Relaxed structures: amorphous Al0.7Si0.3O1N0.43 on 4H-SiC

The learned potential PET-MAD made the insulator by melting and quenching. DFT then relaxed each cell, the stacks only partly.

A periodic stack with two interfaces, and hydrogen caps where the channel is cut (Al35C120H24N25O57Si135), relaxed in r2SCAN:
396
Lattice="9.2284 5.328 0 -9.2284 5.328 0 0 0 44.9573" pbc="T T T"
Si -1.478 2.672 0.018
Si 4.601 2.659 0.048
Si -6.119 5.316 0.004
Si 3.096 5.336 0.049
Si -1.464 8.029 0.025
Si -4.545 2.674 0.055
C -3.039 1.754 0.61
C -7.676 4.432 0.607
C -4.579 4.444 0.636
C 4.632 4.445 0.608
C -1.513 4.462 0.615
C 1.558 4.455 0.604
C -6.144 7.096 0.638
C -3.041 7.128 0.551
C 0.044 7.117 0.621
C 3.113 7.117 0.59
C -1.5 9.785 0.625
C 0.034 1.793 0.674
Si 0.008 1.779 2.527
Si -4.605 4.44 2.515
Si -1.534 4.445 2.498
Si 1.537 4.438 2.506
Si 4.618 4.44 2.515
Si 7.698 4.446 2.511
Si -6.157 7.1 2.517
Si -3.069 7.104 2.495
Si 0.01 7.109 2.514
Si 3.079 7.108 2.519
Si 6.162 7.096 2.507
Si 1.536 9.762 2.505
C -1.538 0.888 3.142
C 1.538 0.888 3.142
C -6.152 3.552 3.142
C -3.076 3.552 3.142
C 0 3.552 3.142
C 3.076 3.552 3.142
C 6.152 3.552 3.142
C -4.614 6.216 3.142
C -1.538 6.216 3.142
C 1.538 6.216 3.142
C 4.614 6.216 3.142
C 0 8.88 3.142
Si -1.538 0.888 5.036
Si 1.538 0.888 5.036
Si -6.152 3.552 5.036
Si -3.076 3.552 5.036
Si 0 3.552 5.036
Si 3.076 3.552 5.036
Si 6.152 3.552 5.036
Si -4.614 6.216 5.036
Si -1.538 6.216 5.036
Si 1.538 6.216 5.036
Si 4.614 6.216 5.036
Si 0 8.88 5.036
C -3.076 1.776 5.666
C 0 1.776 5.666
C 3.076 1.776 5.666
C -7.69 4.44 5.666
C -4.614 4.44 5.666
C -1.538 4.44 5.666
C 1.538 4.44 5.666
C 4.614 4.44 5.666
C 7.69 4.44 5.666
C -3.076 7.104 5.666
C 0 7.104 5.666
C 3.076 7.104 5.666
Si -3.076 1.776 7.554
Si 0 1.776 7.554
Si 3.076 1.776 7.554
Si -7.69 4.44 7.554
Si -4.614 4.44 7.554
Si -1.538 4.44 7.554
Si 1.538 4.44 7.554
Si 4.614 4.44 7.554
Si 7.69 4.44 7.554
Si -3.076 7.104 7.554
Si 0 7.104 7.554
Si 3.076 7.104 7.554
C 0 0 8.178
C -4.614 2.664 8.178
C -1.538 2.664 8.178
C 1.538 2.664 8.178
C 4.614 2.664 8.178
C -6.152 5.328 8.178
C -3.076 5.328 8.178
C 0 5.328 8.178
C 3.076 5.328 8.178
C 6.152 5.328 8.178
C -1.538 7.992 8.178
C 1.538 7.992 8.178
Si 0 0 10.071
Si -4.614 2.664 10.071
Si -1.538 2.664 10.071
Si 1.538 2.664 10.071
Si 4.614 2.664 10.071
Si -6.152 5.328 10.071
Si -3.076 5.328 10.071
Si 0 5.328 10.071
Si 3.076 5.328 10.071
Si 6.152 5.328 10.071
Si -1.538 7.992 10.071
Si 1.538 7.992 10.071
C -3.076 1.776 10.702
C 0 1.776 10.702
C 3.076 1.776 10.702
C -7.69 4.44 10.702
C -4.614 4.44 10.702
C -1.538 4.44 10.702
C 1.538 4.44 10.702
C 4.614 4.44 10.702
C 7.69 4.44 10.702
C -3.076 7.104 10.702
C 0 7.104 10.702
C 3.076 7.104 10.702
H -3.076 1.776 11.772
H 0 1.776 11.772
H 3.076 1.776 11.772
H -7.69 4.44 11.772
H -4.614 4.44 11.772
H -1.538 4.44 11.772
H 1.538 4.44 11.772
H 4.614 4.44 11.772
H 7.69 4.44 11.772
H -3.076 7.104 11.772
H 0 7.104 11.772
H 3.076 7.104 11.772
H -3.076 1.776 15.632
H 0 1.776 15.632
H 3.076 1.776 15.632
H -7.69 4.44 15.632
H -4.614 4.44 15.632
H -1.538 4.44 15.632
H 1.538 4.44 15.632
H 4.614 4.44 15.632
H 7.69 4.44 15.632
H -3.076 7.104 15.632
H 0 7.104 15.632
H 3.076 7.104 15.632
C -3.076 1.776 16.702
C 0 1.776 16.702
C 3.076 1.776 16.702
C -7.69 4.44 16.702
C -4.614 4.44 16.702
C -1.538 4.44 16.702
C 1.538 4.44 16.702
C 4.614 4.44 16.702
C 7.69 4.44 16.702
C -3.076 7.104 16.702
C 0 7.104 16.702
C 3.076 7.104 16.702
Si 0 0 17.333
Si -4.614 2.664 17.333
Si -1.538 2.664 17.333
Si 1.538 2.664 17.333
Si 4.614 2.664 17.333
Si -6.152 5.328 17.333
Si -3.076 5.328 17.333
Si 0 5.328 17.333
Si 3.076 5.328 17.333
Si 6.152 5.328 17.333
Si -1.538 7.992 17.333
Si 1.538 7.992 17.333
C 0 0 19.227
C -4.614 2.664 19.227
C -1.538 2.664 19.227
C 1.538 2.664 19.227
C 4.614 2.664 19.227
C -6.152 5.328 19.227
C -3.076 5.328 19.227
C 0 5.328 19.227
C 3.076 5.328 19.227
C 6.152 5.328 19.227
C -1.538 7.992 19.227
C 1.538 7.992 19.227
Si -3.076 1.776 19.85
Si 0 1.776 19.85
Si 3.076 1.776 19.85
Si -7.69 4.44 19.85
Si -4.614 4.44 19.85
Si -1.538 4.44 19.85
Si 1.538 4.44 19.85
Si 4.614 4.44 19.85
Si 7.69 4.44 19.85
Si -3.076 7.104 19.85
Si 0 7.104 19.85
Si 3.076 7.104 19.85
C -3.076 1.776 21.738
C 0 1.776 21.738
C 3.076 1.776 21.738
C -7.69 4.44 21.738
C -4.614 4.44 21.738
C -1.538 4.44 21.738
C 1.538 4.44 21.738
C 4.614 4.44 21.738
C 7.69 4.44 21.738
C -3.076 7.104 21.738
C 0 7.104 21.738
C 3.076 7.104 21.738
Si -1.538 0.888 22.369
Si 1.538 0.888 22.369
Si -6.152 3.552 22.369
Si -3.076 3.552 22.369
Si 0 3.552 22.369
Si 3.076 3.552 22.369
Si 6.152 3.552 22.369
Si -4.614 6.216 22.369
Si -1.538 6.216 22.369
Si 1.538 6.216 22.369
Si 4.614 6.216 22.369
Si 0 8.88 22.369
C -1.538 0.888 24.262
C 1.538 0.888 24.262
C -6.152 3.552 24.262
C -3.076 3.552 24.262
C 0 3.552 24.262
C 3.076 3.552 24.262
C 6.152 3.552 24.262
C -4.614 6.216 24.262
C -1.538 6.216 24.262
C 1.538 6.216 24.262
C 4.614 6.216 24.262
C 0 8.88 24.262
Si -0.004 1.769 24.875
Si -4.619 4.437 24.894
Si -1.54 4.445 24.925
Si 1.531 4.445 24.927
Si 4.611 4.44 24.892
Si 7.684 4.438 24.878
Si -6.148 7.098 24.892
Si -3.087 7.111 24.904
Si -0.007 7.09 24.903
Si 3.077 7.103 24.904
Si 6.143 7.102 24.896
Si 1.529 9.766 24.872
C 1.495 9.756 26.742
C -0.03 1.757 26.757
C -4.64 4.434 26.776
C 4.579 4.444 26.764
C 7.654 4.431 26.75
C -6.17 7.075 26.784
C -3.121 7.123 26.795
C -0.041 7.069 26.789
C 3.056 7.105 26.787
C 6.123 7.099 26.794
C -1.57 4.446 26.874
C 1.504 4.435 26.854
Si -1.556 2.644 27.358
Si 1.51 2.625 27.381
Si -6.189 5.283 27.353
Si 6.113 5.305 27.384
Si -3.142 5.364 27.427
Si -1.569 7.979 27.401
Si 1.496 7.956 27.364
Si -0.048 10.62 27.369
Si 4.556 2.691 27.45
Si -0.026 5.338 27.549
Si 3.052 5.346 27.453
Si 4.582 8 27.478
O -1.494 2.41 29.042
O -6.319 5.065 29.028
O -3.323 5.531 29.024
O 1.45 8.044 28.968
O -1.587 8.11 29.008
N 1.459 2.382 29.087
O 3.159 5.37 29.071
N -4.501 2.726 29.187
N 4.317 2.897 29.171
N 6.123 5.315 29.162
O -0.041 5.399 29.198
N -0.102 10.556 29.172
Al 1.366 9.578 29.714
Al -3.056 1.814 29.751
Al -1.651 9.63 29.812
Al -0.042 1.653 29.858
Si 2.887 2.54 29.913
Al 4.517 4.666 29.909
Al -5.362 3.96 30.203
Si -3.187 5.649 30.652
Si -0.363 5.356 30.823
O -1.863 4.757 30.985
O -3.071 7.145 31.183
O 2.28 9.258 31.164
O -4.455 4.913 31.28
O 6.449 6.834 31.423
N 2.724 2.753 31.526
O 0.643 4.282 31.524
O -0.373 6.776 31.649
O -1.546 9.527 31.603
N -0.025 1.57 31.671
O 4.415 5.003 31.698
Si 1.062 2.77 32.116
Al -1.819 7.778 32.173
Al 7.783 5.9 32.49
Al 5.067 6.542 32.511
Al 3.336 3.994 32.772
O 3.885 7.751 32.78
Al 2.507 8.743 32.813
O 0.991 8.03 33.547
O 1.616 2.868 33.66
O 2.57 5.365 33.713
O 6.269 6.137 33.729
O -2.636 7.767 33.791
O -0.319 5.143 33.861
Al 1.019 6.273 33.894
O -7.093 4.822 33.956
O 8.523 5.297 34.091
O 4.206 3.636 34.357
O -2.852 4.332 34.537
Al 0.467 9.455 34.541
O -4.944 6.392 34.559
Si -1.235 4.133 34.708
Si -3.967 7.713 34.684
N -0.797 2.543 34.986
Al 7.297 6.416 35.139
Al 0.995 2.453 35.232
Si -6.165 5.483 35.155
Al 3.126 4.924 35.39
Si -3.786 3.93 35.804
N 1.481 6.492 35.775
N -5.466 4.111 35.906
O -3.432 2.376 36.142
N -7.311 6.387 36.12
O 1.635 3.975 36.164
O -0.901 4.875 36.194
O -3.65 7.8 36.325
N 0.049 8.947 36.281
O 4.387 5.21 36.589
Si 0.654 5.256 36.591
N 7.017 5.456 36.796
O -3.345 5.028 37.018
Si 0.889 7.62 36.974
Al 5.439 6.507 37.401
Si -0.885 9.886 37.375
Al 5.627 3.995 37.462
Al -5.806 3.727 37.689
Si -7.36 6.289 37.826
Al -4.02 6.539 37.792
Al -1.698 5.17 37.859
N 0.03 6.288 37.883
O 1.962 8.21 38.019
O -1.341 3.602 38.447
O -8.908 5.448 38.352
N -5.909 5.475 38.404
O -1.742 8.872 38.362
O 4.73 2.776 38.54
O 4.676 7.906 38.518
O 1.738 2.324 38.652
O -2.531 6.418 38.891
O 5.187 5.328 38.951
N 2.339 5.428 39.084
Al 0.696 5.999 39.571
Al 1.806 3.701 39.698
Si 3.789 5.336 39.853
Al -1.707 7.87 39.884
Al -1.1 3.201 40.093
Al 0.026 0.195 40.237
Si -4.311 2.729 40.169
Al -6.024 5.221 40.246
O 0.285 4.416 40.325
Al -4.544 8.003 40.272
O -5.475 3.668 40.746
O -0.175 7.102 40.686
N -2.843 3.128 40.771
N 3.414 3.875 40.811
O -1.097 9.619 40.764
N -0.156 1.845 40.89
O -7.636 4.987 40.878
O 4.139 6.623 40.918
O -5.084 6.466 40.986
N -3.003 7.98 41.245
Al -2.11 9.333 42.184
Al -3.868 6.654 42.306
Al -2.875 3.504 42.544
Al 0.058 7.095 42.474
Al 3.349 7.097 42.544
Si 0.001 1.902 42.581
Al 2.989 3.605 42.582
Al -7.626 4.586 42.611
N 1.68 7.988 43.05
N 0.143 0.225 43.226
N 1.485 2.724 43.188
N -3.123 5.252 43.17
O -4.49 2.6 43.316
O 4.421 2.633 43.328
N -1.405 2.656 43.283
O 6.25 5.058 43.273
O -6.17 5.215 43.342
O 3.139 5.374 43.283
O 0.059 5.578 43.295
O -1.225 8.118 43.294
Si 0.028 0.057 44.936
Si 1.54 2.665 44.924
Si -3.045 5.325 44.879
Si 0.017 5.346 44.906
Si 6.2 5.294 44.891
Si 1.579 7.998 44.915

A periodic stack with two interfaces, and hydrogen caps where the channel is cut (Al35C120H24N25O57Si135), relaxed in r2SCAN:
396
Lattice="9.2284 5.328 0 -9.2284 5.328 0 0 0 44.7063" pbc="T T T"
Si 1.521 2.637 0.019
Si -1.508 2.689 0.009
Si 0.002 5.324 0.025
Si -1.589 7.975 0.048
Si 4.558 2.638 0.141
Si -3.079 5.319 0.085
C 6.183 7.071 0.547
C -0.018 1.758 0.639
C -4.617 4.394 0.599
C 1.528 4.436 0.635
C -6.174 7.047 0.641
C 0.005 7.112 0.559
C 3.103 7.091 0.587
C -1.562 9.738 0.639
C 1.519 9.745 0.61
C -1.525 4.439 0.67
C 4.582 4.429 0.662
C -3.112 7.09 0.691
Si -0.005 1.773 2.512
Si -4.619 4.425 2.505
Si -1.528 4.436 2.537
Si 1.537 4.441 2.514
Si 4.607 4.444 2.526
Si 7.685 4.437 2.512
Si -6.158 7.089 2.528
Si 0.005 7.111 2.494
Si 3.084 7.102 2.49
Si 6.16 7.093 2.487
Si 1.533 9.761 2.497
Si -3.083 7.104 2.551
C -1.538 0.888 3.142
C 1.538 0.888 3.142
C -6.152 3.552 3.142
C -3.076 3.552 3.142
C 0 3.552 3.142
C 3.076 3.552 3.142
C 6.152 3.552 3.142
C -4.614 6.216 3.142
C -1.538 6.216 3.142
C 1.538 6.216 3.142
C 4.614 6.216 3.142
C 0 8.88 3.142
Si -1.538 0.888 5.036
Si 1.538 0.888 5.036
Si -6.152 3.552 5.036
Si -3.076 3.552 5.036
Si 0 3.552 5.036
Si 3.076 3.552 5.036
Si 6.152 3.552 5.036
Si -4.614 6.216 5.036
Si -1.538 6.216 5.036
Si 1.538 6.216 5.036
Si 4.614 6.216 5.036
Si 0 8.88 5.036
C -3.076 1.776 5.666
C 0 1.776 5.666
C 3.076 1.776 5.666
C -7.69 4.44 5.666
C -4.614 4.44 5.666
C -1.538 4.44 5.666
C 1.538 4.44 5.666
C 4.614 4.44 5.666
C 7.69 4.44 5.666
C -3.076 7.104 5.666
C 0 7.104 5.666
C 3.076 7.104 5.666
Si -3.076 1.776 7.554
Si 0 1.776 7.554
Si 3.076 1.776 7.554
Si -7.69 4.44 7.554
Si -4.614 4.44 7.554
Si -1.538 4.44 7.554
Si 1.538 4.44 7.554
Si 4.614 4.44 7.554
Si 7.69 4.44 7.554
Si -3.076 7.104 7.554
Si 0 7.104 7.554
Si 3.076 7.104 7.554
C 0 0 8.178
C -4.614 2.664 8.178
C -1.538 2.664 8.178
C 1.538 2.664 8.178
C 4.614 2.664 8.178
C -6.152 5.328 8.178
C -3.076 5.328 8.178
C 0 5.328 8.178
C 3.076 5.328 8.178
C 6.152 5.328 8.178
C -1.538 7.992 8.178
C 1.538 7.992 8.178
Si 0 0 10.071
Si -4.614 2.664 10.071
Si -1.538 2.664 10.071
Si 1.538 2.664 10.071
Si 4.614 2.664 10.071
Si -6.152 5.328 10.071
Si -3.076 5.328 10.071
Si 0 5.328 10.071
Si 3.076 5.328 10.071
Si 6.152 5.328 10.071
Si -1.538 7.992 10.071
Si 1.538 7.992 10.071
C -3.076 1.776 10.702
C 0 1.776 10.702
C 3.076 1.776 10.702
C -7.69 4.44 10.702
C -4.614 4.44 10.702
C -1.538 4.44 10.702
C 1.538 4.44 10.702
C 4.614 4.44 10.702
C 7.69 4.44 10.702
C -3.076 7.104 10.702
C 0 7.104 10.702
C 3.076 7.104 10.702
H -3.076 1.776 11.772
H 0 1.776 11.772
H 3.076 1.776 11.772
H -7.69 4.44 11.772
H -4.614 4.44 11.772
H -1.538 4.44 11.772
H 1.538 4.44 11.772
H 4.614 4.44 11.772
H 7.69 4.44 11.772
H -3.076 7.104 11.772
H 0 7.104 11.772
H 3.076 7.104 11.772
H -3.076 1.776 15.632
H 0 1.776 15.632
H 3.076 1.776 15.632
H -7.69 4.44 15.632
H -4.614 4.44 15.632
H -1.538 4.44 15.632
H 1.538 4.44 15.632
H 4.614 4.44 15.632
H 7.69 4.44 15.632
H -3.076 7.104 15.632
H 0 7.104 15.632
H 3.076 7.104 15.632
C -3.076 1.776 16.702
C 0 1.776 16.702
C 3.076 1.776 16.702
C -7.69 4.44 16.702
C -4.614 4.44 16.702
C -1.538 4.44 16.702
C 1.538 4.44 16.702
C 4.614 4.44 16.702
C 7.69 4.44 16.702
C -3.076 7.104 16.702
C 0 7.104 16.702
C 3.076 7.104 16.702
Si 0 0 17.333
Si -4.614 2.664 17.333
Si -1.538 2.664 17.333
Si 1.538 2.664 17.333
Si 4.614 2.664 17.333
Si -6.152 5.328 17.333
Si -3.076 5.328 17.333
Si 0 5.328 17.333
Si 3.076 5.328 17.333
Si 6.152 5.328 17.333
Si -1.538 7.992 17.333
Si 1.538 7.992 17.333
C 0 0 19.227
C -4.614 2.664 19.227
C -1.538 2.664 19.227
C 1.538 2.664 19.227
C 4.614 2.664 19.227
C -6.152 5.328 19.227
C -3.076 5.328 19.227
C 0 5.328 19.227
C 3.076 5.328 19.227
C 6.152 5.328 19.227
C -1.538 7.992 19.227
C 1.538 7.992 19.227
Si -3.076 1.776 19.85
Si 0 1.776 19.85
Si 3.076 1.776 19.85
Si -7.69 4.44 19.85
Si -4.614 4.44 19.85
Si -1.538 4.44 19.85
Si 1.538 4.44 19.85
Si 4.614 4.44 19.85
Si 7.69 4.44 19.85
Si -3.076 7.104 19.85
Si 0 7.104 19.85
Si 3.076 7.104 19.85
C -3.076 1.776 21.738
C 0 1.776 21.738
C 3.076 1.776 21.738
C -7.69 4.44 21.738
C -4.614 4.44 21.738
C -1.538 4.44 21.738
C 1.538 4.44 21.738
C 4.614 4.44 21.738
C 7.69 4.44 21.738
C -3.076 7.104 21.738
C 0 7.104 21.738
C 3.076 7.104 21.738
Si -1.538 0.888 22.369
Si 1.538 0.888 22.369
Si -6.152 3.552 22.369
Si -3.076 3.552 22.369
Si 0 3.552 22.369
Si 3.076 3.552 22.369
Si 6.152 3.552 22.369
Si -4.614 6.216 22.369
Si -1.538 6.216 22.369
Si 1.538 6.216 22.369
Si 4.614 6.216 22.369
Si 0 8.88 22.369
C -1.538 0.888 24.262
C 1.538 0.888 24.262
C -6.152 3.552 24.262
C -3.076 3.552 24.262
C 0 3.552 24.262
C 3.076 3.552 24.262
C 6.152 3.552 24.262
C -4.614 6.216 24.262
C -1.538 6.216 24.262
C 1.538 6.216 24.262
C 4.614 6.216 24.262
C 0 8.88 24.262
Si -3.081 1.778 24.9
Si 0.002 1.779 24.859
Si -4.609 4.446 24.901
Si -1.533 4.441 24.887
Si 1.534 4.447 24.884
Si 4.609 4.441 24.893
Si 7.681 4.44 24.882
Si -7.687 4.451 24.888
Si -6.155 7.098 24.884
Si -3.073 7.111 24.881
Si 0.014 7.101 24.89
Si 3.085 7.101 24.921
C 0.002 1.8 26.741
C -3.072 1.781 26.8
C 3.069 1.781 26.767
C 4.601 4.436 26.789
C -7.693 4.491 26.779
C -4.584 4.473 26.773
C -1.513 4.455 26.783
C 1.529 4.452 26.765
C 7.666 4.465 26.779
C -3.052 7.145 26.764
C 0.045 7.117 26.773
C 3.115 7.107 26.834
Si -0.03 0.045 27.293
Si 1.534 2.675 27.349
Si -1.531 2.67 27.368
Si 0.021 5.349 27.416
Si 6.101 5.335 27.424
Si -3.034 5.381 27.377
Si -4.615 7.982 27.355
Si -1.492 8.016 27.39
Si 1.592 8.04 27.403
Si -4.571 2.706 27.485
Si 3.07 5.304 27.465
Si -6.121 5.351 27.473
O 1.468 2.707 29.016
O 8.974 5.405 29.019
O -4.774 7.835 28.997
N -1.457 2.641 29.107
O 5.971 5.348 29.056
N -2.846 5.524 29.111
N -1.271 7.968 29.089
N 1.708 8.272 29.106
N -4.542 2.905 29.206
N 2.922 5.029 29.163
N -5.987 5.267 29.196
N -0.003 5.368 29.29
Si -6.038 3.632 29.761
Si -1.523 6.464 29.841
Al 0.125 8.949 29.784
Al 3.011 3.203 29.929
Si -0.986 1.22 30.021
Al -3.033 3.759 30.002
Al -0.021 3.521 30.112
Si 1.61 5.616 30.055
Al -4.612 6.193 30.08
Si 5.703 5.378 30.686
O 0.025 1.947 31.093
O 1.536 4.132 31.065
O 7.024 6.306 31.078
O -3.922 4.867 31.247
O 1.629 6.681 31.209
O -5.555 7.363 31.206
O 5.945 3.929 31.271
O -0.07 9.736 31.273
O -1.59 3.831 31.389
O 4.451 6.078 31.363
O 3.114 8.763 31.407
N -1.799 6.689 31.483
Al 3.158 6.975 32.075
Al -2.486 5.188 32.258
Al -2.41 8.222 32.338
Al -1.075 2.387 32.622
Si -0.007 9.981 32.848
Al 1.659 4.133 32.863
Al -5.401 7.214 32.992
Al -6.084 4.18 33.111
O -0.741 0.771 33.381
O 2.343 5.657 33.379
O 0.118 3.507 33.514
O -3.715 7.706 33.5
O 2.558 2.877 33.623
N -7.776 4.558 33.599
O -5.171 5.586 33.554
N -1.241 8.966 33.575
O -2.533 2.771 33.677
N 3.623 7.777 33.771
O -2.349 5.358 34.057
Si 2.51 6.737 34.625
Al 5.25 7.356 34.67
Al 7.608 5.196 34.751
Al -3.166 6.728 34.838
Al -2.089 3.869 34.986
Al -0.348 8.201 35.021
Al 0.977 3.019 35.115
O 6.148 5.954 35.103
O 1.064 7.206 35.107
Al -7.841 5.222 35.321
O 1.164 1.503 35.795
O 3.531 6.171 35.786
O -1.744 7.279 35.83
O 1.893 4.238 35.948
N -0.299 9.831 35.924
N -3.74 3.54 35.992
O -0.668 3.613 35.982
O -6.378 4.57 36.054
O -4.239 6.327 36.238
O 4.553 3.676 36.42
Si -4.909 4.813 36.525
Si 3.308 4.711 36.556
Al -1.363 7.06 37.53
Al -4.407 7.692 37.542
Si -3.625 3.165 37.722
Al -0.397 4.066 37.662
Al -0.156 9.956 37.722
O -0.209 5.785 37.965
O -2.16 3.901 38.153
N 3.017 5.004 38.246
O -0.298 8.257 38.229
N -4.67 4.538 38.267
N 5.189 7.015 38.327
O -1.062 0.764 38.425
O 3.363 2.275 38.467
O -7.852 5.25 38.496
O 0.863 3.113 38.594
N -2.849 7.109 38.659
N 2.447 7.713 38.677
O 6.103 4.427 38.921
Si 2.54 3.555 39.028
Si 3.605 6.519 38.966
Al 0.837 6.969 39.008
Al 0.505 1.392 39.064
Al 6.509 6.12 39.248
Al -6.502 4.088 39.253
Al -3.069 5.246 39.263
Si -2.555 8.527 39.773
O 3.739 6.138 40.544
O -1.212 9.072 40.519
O 2.572 3.505 40.604
O 0.7 6.277 40.574
O 0.077 1.241 40.734
N -2.524 4.461 40.766
O 1.583 9.656 40.837
O -5.387 3.698 40.908
O 6.148 6.85 40.877
O -3.559 8.213 41.011
Al -3.681 3.166 41.324
Al -0.078 10.107 41.343
Si -6.624 3.856 42.045
Al 4.701 6.074 42.019
Al 1.471 6.247 42.114
Al 2.876 3.501 42.288
Al -1.581 4.717 42.28
Al 0.066 1.82 42.413
Si -3.251 8.692 42.518
N 5.926 4.991 42.937
N 3.002 5.285 42.903
O 4.819 7.765 42.941
N 1.765 7.952 42.887
N -0.151 0.101 43.006
N 1.536 2.623 43.047
O -1.318 2.934 43.018
O -0.032 5.405 43.022
O 4.505 2.728 43.138
O -6.162 5.052 43.053
O -1.923 7.982 43.127
O -2.931 5.295 43.202
Si 6.134 5.256 44.648
Si 4.658 7.945 44.638
Si 1.582 7.997 44.623
Si -6.172 5.268 44.695
Si 3.056 5.311 44.665
Si -0.042 10.624 44.664
